Relaxed structures from a DFT study of C at the Σ9 (221)[1-10] symmetric tilt grain boundary in fcc Ir

They can include metastable forms and reference structures, such as a clean host or a free molecule. Learned potentials proposed many of the starting structures, and made any amorphous part.

A periodic cell (CIr152), relaxed in r2SCAN with the first 24 atoms held:
153
Lattice="5.4376 8.1564 0 -5.4376 8.1564 0 0 0 24.9579" pbc="T T T"
Ir -3.399 6.175 0.545
Ir -0.68 6.175 0.545
Ir 2.039 6.175 0.545
Ir -0.68 14.331 0.545
Ir -4.758 8.354 1.165
Ir -2.039 8.355 1.165
Ir 0.68 8.355 1.165
Ir 3.399 8.355 1.165
Ir -0.68 2.534 1.722
Ir -3.399 10.689 1.722
Ir -0.68 10.69 1.722
Ir 2.039 10.69 1.722
Ir -2.039 6.612 23.236
Ir 0.68 6.612 23.236
Ir 3.399 6.612 23.236
Ir 0.68 14.768 23.236
Ir -0.68 4.277 23.792
Ir 2.039 4.277 23.792
Ir -0.68 12.433 23.792
Ir 2.039 12.433 23.792
Ir 0.68 2.096 24.413
Ir -2.039 10.253 24.413
Ir 0.68 10.253 24.413
Ir 3.399 10.253 24.413
Ir -2.039 4.756 2.399
Ir 0.681 4.754 2.402
Ir -2.04 12.911 2.402
Ir 0.68 12.912 2.4
Ir -3.398 7.019 3.052
Ir -0.679 7.019 3.052
Ir 2.039 7.019 3.052
Ir -0.68 15.175 3.052
Ir 0.679 1.137 3.671
Ir -2.038 9.293 3.671
Ir 0.68 9.293 3.671
Ir 3.399 9.293 3.671
Ir -0.679 3.388 4.3
Ir 2.039 3.389 4.302
Ir -0.681 11.544 4.3
Ir 2.039 11.543 4.298
Ir -2.039 5.654 4.958
Ir 0.678 5.658 4.969
Ir 3.398 5.659 4.97
Ir 0.678 13.811 4.959
Ir -3.398 7.94 5.591
Ir -0.678 7.942 5.597
Ir 2.039 7.942 5.597
Ir 4.757 7.942 5.597
Ir 0.679 2.03 6.232
Ir -2.037 10.185 6.232
Ir 0.679 10.18 6.235
Ir 3.4 10.18 6.235
Ir -0.683 4.28 6.863
Ir 2.039 4.279 6.868
Ir -0.678 12.436 6.863
Ir 2.039 12.426 6.863
Ir -2.047 6.552 7.483
Ir 0.681 6.561 7.493
Ir 3.399 6.562 7.493
Ir 0.689 14.708 7.482
Ir -3.399 8.826 8.127
Ir -0.685 8.819 8.175
Ir 2.038 8.822 8.17
Ir 4.762 8.82 8.176
Ir 0.676 2.929 8.778
Ir -2.035 11.085 8.778
Ir 0.677 11.075 8.78
Ir 3.402 11.076 8.78
Ir -3.399 5.166 9.388
Ir -0.684 5.215 9.415
Ir 2.039 5.204 9.408
Ir -0.675 13.372 9.415
Ir -4.802 7.456 10.086
Ir -1.994 7.456 10.086
Ir 0.688 7.461 10.081
Ir 3.391 7.462 10.082
Ir -3.4 9.749 10.742
Ir -0.709 1.546 10.758
Ir -0.65 9.7 10.757
Ir 2.04 9.679 10.766
Ir -2.027 3.843 11.282
Ir 0.681 3.864 11.283
Ir -2.041 12.021 11.283
Ir 0.665 12 11.281
C -3.398 7.9 11.538
Ir 2.039 6.038 11.943
Ir -3.399 5.92 11.998
Ir -0.66 6.015 11.958
Ir -0.7 14.171 11.957
Ir 0.655 2.04 13.047
Ir 0.684 10.148 13.037
Ir 3.396 10.148 13.037
Ir -2.012 10.196 13.046
Ir -3.399 7.99 13.591
Ir 2.039 7.963 13.646
Ir -0.672 7.966 13.653
Ir 4.749 7.965 13.653
Ir -2.03 5.642 14.243
Ir 0.683 5.642 14.229
Ir 3.392 5.643 14.229
Ir 0.667 13.799 14.242
Ir -0.682 3.409 14.894
Ir 2.038 3.407 14.897
Ir -0.679 11.566 14.894
Ir 2.038 11.563 14.897
Ir 0.683 1.14 15.539
Ir -2.043 9.297 15.539
Ir 0.68 9.297 15.547
Ir 3.396 9.297 15.547
Ir -3.399 7.023 16.177
Ir -0.683 7.028 16.169
Ir 2.039 7.029 16.172
Ir -0.677 15.185 16.169
Ir -2.04 4.767 16.795
Ir 0.679 4.769 16.798
Ir -2.038 12.925 16.798
Ir 0.68 12.924 16.795
Ir -0.679 2.495 17.464
Ir -3.399 10.651 17.461
Ir -0.681 10.652 17.464
Ir 2.038 10.654 17.464
Ir -4.757 8.368 18.092
Ir -2.04 8.368 18.092
Ir 0.679 8.37 18.095
Ir 3.398 8.37 18.094
Ir -3.398 6.12 18.742
Ir -0.682 6.122 18.727
Ir 2.039 6.121 18.727
Ir -0.678 14.279 18.728
Ir -2.038 3.873 19.363
Ir 0.68 3.875 19.362
Ir -2.039 12.031 19.362
Ir 0.678 12.03 19.362
Ir -0.68 1.591 19.991
Ir -3.399 9.747 19.989
Ir -0.68 9.748 19.991
Ir 2.039 9.748 19.991
Ir -4.759 7.48 20.661
Ir -2.039 7.48 20.66
Ir 0.679 7.48 20.659
Ir 3.398 7.479 20.659
Ir -3.399 5.222 21.281
Ir -0.679 5.222 21.285
Ir 2.038 5.222 21.284
Ir -0.681 13.378 21.285
Ir 0.68 2.946 21.906
Ir -2.038 11.103 21.905
Ir 0.681 11.103 21.908
Ir 3.398 11.103 21.908
Ir -3.398 8.838 22.56
Ir -0.679 8.838 22.559
Ir 2.04 8.837 22.559
Ir 4.759 8.838 22.559

A periodic cell (CIr152), relaxed in r2SCAN with the first 24 atoms held:
153
Lattice="5.4376 8.1564 0 -5.4376 8.1564 0 0 0 24.9579" pbc="T T T"
Ir -3.399 6.175 0.545
Ir -0.68 6.175 0.545
Ir 2.039 6.175 0.545
Ir -0.68 14.331 0.545
Ir -4.758 8.354 1.165
Ir -2.039 8.355 1.165
Ir 0.68 8.355 1.165
Ir 3.399 8.355 1.165
Ir -0.68 2.534 1.722
Ir -3.399 10.689 1.722
Ir -0.68 10.69 1.722
Ir 2.039 10.69 1.722
Ir -2.039 6.612 23.236
Ir 0.68 6.612 23.236
Ir 3.399 6.612 23.236
Ir 0.68 14.768 23.236
Ir -0.68 4.277 23.792
Ir 2.039 4.277 23.792
Ir -0.68 12.433 23.792
Ir 2.039 12.433 23.792
Ir 0.68 2.096 24.413
Ir -2.039 10.253 24.413
Ir 0.68 10.253 24.413
Ir 3.399 10.253 24.413
Ir -2.038 4.756 2.401
Ir 0.68 4.756 2.403
Ir -2.041 12.912 2.401
Ir 0.679 12.914 2.409
Ir -3.397 7.023 3.05
Ir -0.68 15.179 3.05
Ir -0.679 7.022 3.053
Ir 2.039 7.022 3.053
Ir 0.68 1.14 3.676
Ir -2.039 9.296 3.673
Ir 0.68 9.295 3.673
Ir 3.399 9.296 3.673
Ir -0.679 3.394 4.301
Ir 2.039 3.393 4.301
Ir -0.683 11.546 4.303
Ir 2.042 11.546 4.303
Ir -2.042 5.665 4.968
Ir 0.679 5.663 4.971
Ir 3.4 5.665 4.968
Ir 0.679 13.82 4.953
Ir -3.401 7.947 5.6
Ir -0.68 7.948 5.598
Ir 2.04 7.948 5.598
Ir 4.761 7.948 5.6
Ir 0.68 2.036 6.235
Ir -2.041 10.188 6.237
Ir 0.68 10.191 6.233
Ir 3.401 10.188 6.237
Ir -0.684 4.287 6.865
Ir 2.043 4.287 6.866
Ir -0.676 12.442 6.864
Ir 2.035 12.442 6.864
Ir -2.043 6.568 7.496
Ir 0.68 6.568 7.494
Ir 3.405 6.569 7.496
Ir 0.68 14.719 7.494
Ir -3.401 8.822 8.174
Ir -0.679 8.83 8.169
Ir 2.039 8.83 8.17
Ir 4.762 8.822 8.175
Ir 0.681 2.945 8.771
Ir -2.034 11.096 8.78
Ir 0.68 11.09 8.782
Ir 3.395 11.095 8.781
Ir -3.405 5.22 9.409
Ir -0.68 5.217 9.412
Ir 2.04 5.218 9.413
Ir -0.673 13.376 9.408
Ir -2.02 7.466 10.069
Ir 0.681 7.473 10.08
Ir 3.38 7.466 10.069
Ir -4.756 7.503 10.246
Ir -0.717 1.603 10.7
Ir 2.034 9.695 10.749
Ir -3.359 9.761 10.696
Ir -0.673 9.692 10.75
Ir -2.033 3.862 11.289
Ir 0.68 3.901 11.289
Ir -2.045 12.019 11.289
Ir 0.679 12.005 11.286
Ir -3.366 5.97 11.948
Ir -0.682 6.048 11.939
Ir 2.041 6.047 11.939
Ir -0.712 14.127 11.948
C -4.765 8.303 12.135
Ir 0.681 2.036 13.011
Ir -2.015 10.15 13.03
Ir 0.68 10.133 13.024
Ir 3.375 10.151 13.031
Ir -3.381 7.932 13.623
Ir 4.736 7.931 13.625
Ir -0.682 7.956 13.653
Ir 2.038 7.956 13.653
Ir -2.038 5.631 14.228
Ir 0.678 5.628 14.215
Ir 3.394 5.631 14.228
Ir 0.677 13.763 14.221
Ir -0.684 3.392 14.881
Ir 2.04 3.391 14.882
Ir -0.684 11.549 14.893
Ir 2.041 11.55 14.892
Ir -2.053 9.285 15.538
Ir 0.678 9.287 15.543
Ir 3.409 9.285 15.538
Ir 0.678 1.142 15.578
Ir -3.404 7.012 16.175
Ir -0.68 7.017 16.17
Ir 2.038 7.017 16.17
Ir -0.676 15.167 16.176
Ir -2.041 4.756 16.792
Ir 0.679 4.76 16.791
Ir -2.039 12.913 16.793
Ir 0.679 12.909 16.789
Ir -0.683 2.491 17.461
Ir -3.397 10.648 17.46
Ir -0.679 10.646 17.465
Ir 2.036 10.646 17.465
Ir -4.759 8.359 18.09
Ir -2.039 8.36 18.09
Ir 0.678 8.365 18.091
Ir 3.397 8.361 18.09
Ir -3.399 6.113 18.73
Ir -0.681 6.114 18.724
Ir 2.039 6.114 18.724
Ir -0.681 14.269 18.73
Ir -2.038 3.869 19.361
Ir 0.68 3.87 19.361
Ir -2.042 12.025 19.361
Ir 0.68 12.024 19.361
Ir -0.68 1.586 19.988
Ir -3.399 9.743 19.988
Ir -0.681 9.741 19.989
Ir 2.039 9.741 19.99
Ir -4.758 7.475 20.657
Ir -2.039 7.474 20.657
Ir 0.679 7.475 20.657
Ir 3.397 7.474 20.658
Ir -3.399 5.219 21.282
Ir -0.681 5.218 21.283
Ir 2.038 5.218 21.283
Ir -0.681 13.375 21.282
Ir 0.68 2.944 21.905
Ir -2.038 11.1 21.905
Ir 0.68 11.101 21.906
Ir 3.398 11.101 21.905
Ir -3.398 8.836 22.557
Ir -0.679 8.836 22.558
Ir 2.039 8.836 22.558
Ir 4.759 8.836 22.556

A periodic cell (CIr152), relaxed in r2SCAN with the first 24 atoms held:
153
Lattice="5.4376 8.1564 0 -5.4376 8.1564 0 0 0 24.9579" pbc="T T T"
Ir -3.399 6.175 0.545
Ir -0.68 6.175 0.545
Ir 2.039 6.175 0.545
Ir -0.68 14.331 0.545
Ir -4.758 8.354 1.165
Ir -2.039 8.355 1.165
Ir 0.68 8.355 1.165
Ir 3.399 8.355 1.165
Ir -0.68 2.534 1.722
Ir -3.399 10.689 1.722
Ir -0.68 10.69 1.722
Ir 2.039 10.69 1.722
Ir -2.039 6.612 23.236
Ir 0.68 6.612 23.236
Ir 3.399 6.612 23.236
Ir 0.68 14.768 23.236
Ir -0.68 4.277 23.792
Ir 2.039 4.277 23.792
Ir -0.68 12.433 23.792
Ir 2.039 12.433 23.792
Ir 0.68 2.096 24.413
Ir -2.039 10.253 24.413
Ir 0.68 10.253 24.413
Ir 3.399 10.253 24.413
Ir -2.041 4.754 2.399
Ir 0.68 4.755 2.405
Ir -2.038 12.911 2.399
Ir 0.68 12.912 2.402
Ir -0.68 7.02 3.05
Ir -3.399 7.02 3.053
Ir 2.04 7.02 3.05
Ir -0.679 15.177 3.053
Ir 0.68 1.137 3.672
Ir -2.039 9.293 3.672
Ir 0.68 9.293 3.674
Ir 3.399 9.293 3.672
Ir -0.683 3.388 4.3
Ir 2.042 3.388 4.3
Ir -0.679 11.547 4.301
Ir 2.038 11.546 4.301
Ir 0.679 5.653 4.945
Ir -2.038 5.66 4.967
Ir 3.396 5.66 4.966
Ir 0.679 13.815 4.97
Ir -3.398 7.944 5.597
Ir -0.677 7.942 5.598
Ir 2.038 7.941 5.598
Ir 4.758 7.944 5.597
Ir 0.68 2.029 6.232
Ir -2.036 10.183 6.234
Ir 0.68 10.188 6.232
Ir 3.396 10.183 6.234
Ir -0.679 4.279 6.867
Ir 2.038 4.278 6.868
Ir -0.682 12.436 6.864
Ir 2.04 12.437 6.865
Ir 0.68 6.549 7.481
Ir -2.036 6.563 7.493
Ir 3.397 6.562 7.493
Ir 0.68 14.718 7.493
Ir -3.399 8.825 8.168
Ir -0.676 8.815 8.172
Ir 2.035 8.816 8.171
Ir 4.759 8.825 8.168
Ir 0.68 2.921 8.78
Ir -2.04 11.087 8.778
Ir 0.681 11.088 8.78
Ir 3.401 11.087 8.779
Ir -3.398 5.209 9.412
Ir -0.681 5.196 9.4
Ir 2.04 5.195 9.4
Ir -0.68 13.364 9.411
Ir -4.758 7.463 10.081
Ir -2.064 7.466 10.061
Ir 0.681 7.515 10.135
Ir 3.425 7.466 10.06
Ir -0.698 9.736 10.72
Ir 2.059 9.736 10.719
Ir -0.677 1.532 10.757
Ir -3.401 9.69 10.757
Ir -2.053 3.844 11.278
Ir 0.679 3.83 11.278
Ir -2.025 12 11.278
Ir 0.679 12.044 11.291
Ir -3.388 6.039 11.937
Ir -0.691 14.196 11.937
Ir -0.713 5.983 11.957
Ir 2.07 5.984 11.956
C 0.679 7.543 12.139
Ir 0.681 1.978 13.03
Ir 3.401 10.149 13.027
Ir -2.04 10.151 13.028
Ir 0.681 10.218 13.036
Ir -0.683 7.968 13.631
Ir 2.04 7.969 13.632
Ir -3.389 7.961 13.651
Ir 4.746 7.96 13.652
Ir -2.048 5.627 14.232
Ir 3.403 5.626 14.232
Ir 0.678 13.799 14.213
Ir 0.678 5.604 14.269
Ir -0.681 3.396 14.893
Ir 2.038 3.396 14.893
Ir -0.684 11.565 14.889
Ir 2.041 11.564 14.89
Ir 0.679 1.133 15.542
Ir -2.03 9.296 15.541
Ir 3.388 9.296 15.541
Ir 0.678 9.317 15.566
Ir -3.397 7.023 16.168
Ir -0.679 7.019 16.18
Ir 2.037 7.019 16.179
Ir -0.682 15.18 16.169
Ir -2.04 4.761 16.797
Ir 0.679 4.758 16.802
Ir -2.04 12.916 16.797
Ir 0.679 12.923 16.793
Ir -0.676 2.495 17.47
Ir -3.403 10.651 17.47
Ir -0.683 10.652 17.463
Ir 2.041 10.652 17.463
Ir -4.759 8.368 18.091
Ir -2.041 8.367 18.091
Ir 0.68 8.366 18.092
Ir 3.399 8.367 18.091
Ir -3.398 6.12 18.725
Ir -0.68 6.119 18.731
Ir 2.038 6.119 18.73
Ir -0.681 14.276 18.726
Ir -2.041 3.873 19.364
Ir 0.68 3.871 19.367
Ir -2.038 12.03 19.364
Ir 0.68 12.032 19.361
Ir -0.68 1.589 19.992
Ir -3.398 9.745 19.992
Ir -0.68 9.747 19.989
Ir 2.039 9.746 19.989
Ir -4.758 7.477 20.658
Ir -2.04 7.478 20.659
Ir 0.679 7.479 20.66
Ir 3.398 7.478 20.658
Ir -3.399 5.221 21.284
Ir -0.68 5.221 21.283
Ir 2.038 5.222 21.283
Ir -0.681 13.377 21.284
Ir 0.68 2.946 21.908
Ir -2.04 11.102 21.907
Ir 0.68 11.103 21.905
Ir 3.4 11.102 21.907
Ir -3.398 8.837 22.559
Ir -0.679 8.837 22.557
Ir 2.04 8.837 22.558
Ir 4.759 8.837 22.559

A periodic cell (CIr152), relaxed in r2SCAN with the first 24 atoms held:
153
Lattice="5.4376 8.1564 0 -5.4376 8.1564 0 0 0 24.9579" pbc="T T T"
Ir -3.399 6.175 0.545
Ir -0.68 6.175 0.545
Ir 2.039 6.175 0.545
Ir -0.68 14.331 0.545
Ir -4.758 8.354 1.165
Ir -2.039 8.355 1.165
Ir 0.68 8.355 1.165
Ir 3.399 8.355 1.165
Ir -0.68 2.534 1.722
Ir -3.399 10.689 1.722
Ir -0.68 10.69 1.722
Ir 2.039 10.69 1.722
Ir -2.039 6.612 23.236
Ir 0.68 6.612 23.236
Ir 3.399 6.612 23.236
Ir 0.68 14.768 23.236
Ir -0.68 4.277 23.792
Ir 2.039 4.277 23.792
Ir -0.68 12.433 23.792
Ir 2.039 12.433 23.792
Ir 0.68 2.096 24.413
Ir -2.039 10.253 24.413
Ir 0.68 10.253 24.413
Ir 3.399 10.253 24.413
Ir -2.039 4.754 2.393
Ir 0.681 4.754 2.395
Ir -2.039 12.911 2.397
Ir 0.678 12.91 2.395
Ir -3.398 7.017 3.05
Ir -0.679 7.017 3.05
Ir 2.039 7.018 3.051
Ir -0.679 15.175 3.051
Ir 0.68 1.136 3.669
Ir -2.039 9.292 3.67
Ir 0.679 9.292 3.669
Ir 3.399 9.292 3.667
Ir -0.68 3.39 4.291
Ir 2.039 3.39 4.296
Ir -0.68 11.546 4.296
Ir 2.038 11.547 4.29
Ir -2.04 5.653 4.96
Ir 0.68 5.655 4.962
Ir 3.398 5.657 4.964
Ir 0.678 13.812 4.962
Ir -3.398 7.941 5.59
Ir -0.679 7.94 5.59
Ir 2.04 7.943 5.591
Ir 4.757 7.943 5.591
Ir 0.68 2.029 6.225
Ir -2.039 10.184 6.228
Ir 0.68 10.185 6.224
Ir 3.399 10.189 6.216
Ir -0.678 4.271 6.856
Ir 2.041 4.273 6.862
Ir -0.681 12.429 6.863
Ir 2.036 12.428 6.856
Ir -2.038 6.549 7.476
Ir 0.685 6.558 7.483
Ir 3.4 6.56 7.487
Ir 0.677 14.715 7.482
Ir -3.402 8.822 8.155
Ir -0.676 8.822 8.154
Ir 2.044 8.827 8.157
Ir 4.754 8.828 8.157
Ir 0.683 2.919 8.779
Ir -2.038 11.074 8.787
Ir 0.678 11.075 8.779
Ir 3.399 11.078 8.774
Ir -3.403 5.187 9.388
Ir -0.675 5.187 9.388
Ir 2.043 5.198 9.402
Ir -0.684 13.354 9.402
Ir -4.773 7.472 10.044
Ir -2.039 7.462 10.015
Ir 0.695 7.471 10.045
Ir 3.399 7.463 10.063
Ir -3.394 9.682 10.747
Ir -0.684 9.682 10.747
Ir -0.682 1.533 10.752
Ir 2.041 9.689 10.751
Ir -2.04 3.838 11.272
Ir 0.693 3.843 11.276
Ir -2.039 12.021 11.288
Ir 0.667 11.999 11.276
Ir -3.486 6.048 11.86
Ir -0.595 6.048 11.861
Ir 2.045 6.038 11.929
Ir -0.686 14.194 11.93
C -2.04 6.973 12.844
Ir 0.668 2.01 13.031
Ir 3.399 10.15 13.031
Ir -2.038 10.179 13.032
Ir 0.692 10.165 13.031
Ir -3.507 8.005 13.665
Ir -0.573 8.005 13.664
Ir 2.042 7.966 13.659
Ir 4.752 7.968 13.658
Ir 0.712 5.628 14.231
Ir 3.397 5.643 14.207
Ir 0.644 13.786 14.231
Ir -2.04 5.534 14.255
Ir -0.677 3.402 14.907
Ir 2.04 3.408 14.893
Ir -0.683 11.564 14.894
Ir 2.034 11.558 14.907
Ir 0.672 1.162 15.564
Ir -2.04 9.31 15.562
Ir 0.685 9.317 15.563
Ir 3.398 9.298 15.552
Ir -3.402 7.021 16.187
Ir -0.676 7.021 16.187
Ir 2.04 7.027 16.175
Ir -0.681 15.183 16.175
Ir -2.04 4.76 16.824
Ir 0.681 4.765 16.803
Ir -2.04 12.923 16.797
Ir 0.677 12.922 16.803
Ir -0.687 2.506 17.486
Ir -3.399 10.653 17.466
Ir -0.68 10.653 17.466
Ir 2.045 10.663 17.486
Ir -4.76 8.372 18.093
Ir -2.039 8.367 18.096
Ir 0.681 8.371 18.093
Ir 3.397 8.371 18.095
Ir -3.399 6.122 18.732
Ir -0.681 6.122 18.732
Ir 2.039 6.123 18.73
Ir -0.681 14.28 18.73
Ir -2.039 3.875 19.383
Ir 0.684 3.878 19.37
Ir -2.039 12.036 19.366
Ir 0.675 12.034 19.369
Ir -0.679 1.589 19.997
Ir -3.398 9.748 19.992
Ir -0.68 9.748 19.992
Ir 2.038 9.746 19.997
Ir -4.759 7.48 20.663
Ir -2.04 7.48 20.661
Ir 0.68 7.479 20.662
Ir 3.398 7.479 20.662
Ir -3.401 5.223 21.288
Ir -0.679 5.224 21.289
Ir 2.039 5.223 21.286
Ir -0.681 13.38 21.287
Ir 0.68 2.947 21.908
Ir -2.039 11.104 21.907
Ir 0.68 11.104 21.908
Ir 3.399 11.103 21.911
Ir -3.397 8.838 22.559
Ir -0.679 8.838 22.559
Ir 2.04 8.837 22.563
Ir 4.759 8.837 22.562

A periodic cell (CIr152), relaxed in r2SCAN with the first 24 atoms held:
153
Lattice="5.4376 8.1564 0 -5.4376 8.1564 0 0 0 24.9579" pbc="T T T"
Ir -3.399 6.175 0.545
Ir -0.68 6.175 0.545
Ir 2.039 6.175 0.545
Ir -0.68 14.331 0.545
Ir -4.758 8.354 1.165
Ir -2.039 8.355 1.165
Ir 0.68 8.355 1.165
Ir 3.399 8.355 1.165
Ir -0.68 2.534 1.722
Ir -3.399 10.689 1.722
Ir -0.68 10.69 1.722
Ir 2.039 10.69 1.722
Ir -2.039 6.612 23.236
Ir 0.68 6.612 23.236
Ir 3.399 6.612 23.236
Ir 0.68 14.768 23.236
Ir -0.68 4.277 23.792
Ir 2.039 4.277 23.792
Ir -0.68 12.433 23.792
Ir 2.039 12.433 23.792
Ir 0.68 2.096 24.413
Ir -2.039 10.253 24.413
Ir 0.68 10.253 24.413
Ir 3.399 10.253 24.413
Ir -2.04 4.759 2.392
Ir 0.68 4.76 2.396
Ir -2.04 12.916 2.396
Ir 0.679 12.915 2.392
Ir -3.398 7.025 3.047
Ir -0.679 7.026 3.046
Ir 2.039 7.027 3.048
Ir -0.68 15.182 3.046
Ir 0.679 1.147 3.666
Ir -2.039 9.303 3.666
Ir 0.68 9.303 3.667
Ir 3.398 9.303 3.667
Ir -0.681 3.403 4.293
Ir 2.039 3.403 4.295
Ir -0.679 11.559 4.292
Ir 2.039 11.559 4.292
Ir -2.041 5.674 4.957
Ir 0.678 5.673 4.96
Ir 3.398 5.673 4.961
Ir 0.68 13.83 4.957
Ir -3.399 7.961 5.582
Ir -0.681 7.959 5.584
Ir 2.04 7.958 5.589
Ir 4.76 7.958 5.584
Ir 0.678 2.049 6.221
Ir -2.038 10.206 6.221
Ir 0.68 10.202 6.222
Ir 3.398 10.202 6.222
Ir -0.688 4.302 6.848
Ir -0.673 12.458 6.848
Ir 2.038 4.298 6.857
Ir 2.039 12.446 6.854
Ir -2.042 6.58 7.477
Ir 0.678 6.585 7.482
Ir 3.401 6.585 7.482
Ir 0.684 14.736 7.477
Ir -3.399 8.847 8.141
Ir -0.681 8.847 8.15
Ir 2.039 8.847 8.157
Ir 4.759 8.847 8.151
Ir 0.67 2.954 8.764
Ir -2.029 11.111 8.764
Ir 0.681 11.104 8.775
Ir 3.397 11.105 8.776
Ir -3.4 5.217 9.39
Ir -0.689 5.233 9.395
Ir 2.039 5.238 9.386
Ir -0.672 13.389 9.394
Ir -4.761 7.476 10.05
Ir -2.036 7.476 10.05
Ir 0.676 7.491 10.06
Ir 3.404 7.491 10.06
Ir -0.718 1.565 10.707
Ir -3.399 9.719 10.675
Ir -0.642 9.719 10.708
Ir 2.039 9.709 10.753
Ir -2.039 3.877 11.298
Ir 0.67 3.949 11.252
Ir 0.677 12.032 11.297
Ir -2.032 12.105 11.251
Ir -3.4 6.021 11.915
Ir -0.687 6.078 11.922
Ir 2.038 6.083 11.922
Ir -0.673 14.233 11.923
C -3.4 9.08 12.495
Ir 0.595 2.178 12.995
Ir 0.676 10.129 13.03
Ir 3.403 10.13 13.03
Ir -1.953 10.334 12.996
Ir -0.672 7.934 13.676
Ir 4.749 7.934 13.678
Ir 2.039 7.956 13.652
Ir -3.398 7.736 13.786
Ir -2.032 5.561 14.203
Ir 0.674 5.617 14.21
Ir 3.4 5.617 14.21
Ir 0.668 13.72 14.204
Ir -0.685 3.374 14.937
Ir 2.038 3.402 14.92
Ir -0.678 11.531 14.938
Ir 2.038 11.525 14.913
Ir 3.403 9.271 15.549
Ir 0.692 1.102 15.554
Ir -2.051 9.259 15.554
Ir 0.674 9.27 15.55
Ir -0.685 6.994 16.174
Ir 2.039 6.998 16.167
Ir -0.676 15.149 16.174
Ir -3.4 6.971 16.262
Ir -2.043 4.738 16.821
Ir 0.674 4.749 16.808
Ir -2.035 12.906 16.808
Ir 0.683 12.895 16.82
Ir -0.679 2.473 17.48
Ir -3.399 10.636 17.465
Ir -0.681 10.628 17.481
Ir 2.038 10.627 17.475
Ir -4.757 8.346 18.102
Ir -2.041 8.345 18.102
Ir 0.677 8.348 18.095
Ir 3.399 8.348 18.094
Ir -0.682 6.103 18.736
Ir 2.039 6.106 18.73
Ir -0.679 14.259 18.737
Ir -3.399 6.091 18.788
Ir -2.037 3.854 19.375
Ir 0.68 3.86 19.368
Ir -2.04 12.016 19.367
Ir 0.677 12.011 19.375
Ir -0.68 1.574 20
Ir -3.398 9.734 19.996
Ir -0.68 9.729 20
Ir 2.039 9.726 19.995
Ir -4.76 7.47 20.667
Ir -2.038 7.471 20.667
Ir 0.679 7.468 20.663
Ir 3.398 7.468 20.664
Ir -3.399 5.208 21.299
Ir -0.677 5.213 21.291
Ir 2.039 5.213 21.285
Ir -0.683 13.369 21.291
Ir 0.68 2.939 21.907
Ir -2.039 11.095 21.907
Ir 0.681 11.092 21.911
Ir 3.397 11.093 21.91
Ir -3.398 8.833 22.565
Ir -0.678 8.832 22.566
Ir 2.04 8.831 22.566
Ir 4.758 8.833 22.566
